Cd3Al3SbAs2Se3 (Cm)

This crystal was derived from CdAlAsSe (R3m; itself a constructed crystal) by replacing 33.3% of the As by Sb in an ordered pattern.

Method
The geometry is from r2SCAN (our DFT code, 500 eV cutoff) under symmetry constraints. Single-point runs followed with the hybrid HSE06 (our DFT code). Values from PBEsol (our DFT code) follow a separate relaxation.

Computing times, on virtual CPUs of a shared AMD EPYC server
Method | k-points | One run
r2SCAN (our DFT code) | 5×5×4 | 2.9 min on 1 CPU
PBEsol (our DFT code) | 5×5×4 | 2 min on 1 CPU
rSCAN (VASP) | 5×5×4 | not given
r2SCAN-L (VASP) | 5×5×4 | not given
HSE06 (our DFT code) | 3×3×2 | 60 s on 2 CPUs
HISS (our DFT code) | 3×3×2 | 70 s on 2 CPUs
One run is the wall time to compute the 12-atom cell from scratch, at fixed geometry with those k-points, plus any analysis of its bands, orbitals and charges, which differs between methods.

Spin-orbit coupling is left out of the properties listed below, though the crystal holds Sb.

Structure
The crystal is monoclinic (Cm). Its primitive cell in fractional coordinates:
a, b, c = 7.269, 7.269, 7.371 Å; α, β, γ = 99.43°, 99.43°, 120.03°
Al 0.1455 0.8304 0.4867
Al 0.4971 0.4788 0.4867
Al 0.8437 0.177 0.4876
Sb 0.4564 0.7897 0.3718
As 0.794 0.4591 0.3792
As 0.1258 0.1273 0.3792
Se 0.2757 0.9503 0.8353
Se 0.617 0.609 0.8353
Se 0.9431 0.2764 0.8356
Cd 0 0.0013 0.0031
Cd 0.3278 0.6611 0.978
Cd 0.668 0.3333 0.0031

Al has 2 As at 2.48, 1 Sb at 2.66 to 2.67 and 1 Se at 2.43 Å.

Stability
At 0 K, r2SCAN finds no imaginary vibration at the zone centre.

Properties
Band gap (eV): r2SCAN gives 1.44, HSE06 gives 1.78, PBEsol gives 0.89
Formation energy (eV/atom): r2SCAN gives −0.638, PBEsol gives −0.457
Volume per atom (Å³): r2SCAN gives 26.54, PBEsol gives 26.17
Mean static permittivity: r2SCAN gives 10.6
Bulk modulus (GPa): PBEsol gives 58
Harmonic-mean electron mass (m_e): r2SCAN gives 0.117, PBEsol gives 0.082

In r2SCAN the gap is direct in this ordered cell; the valence edge is mainly As p, Sb p and Se p.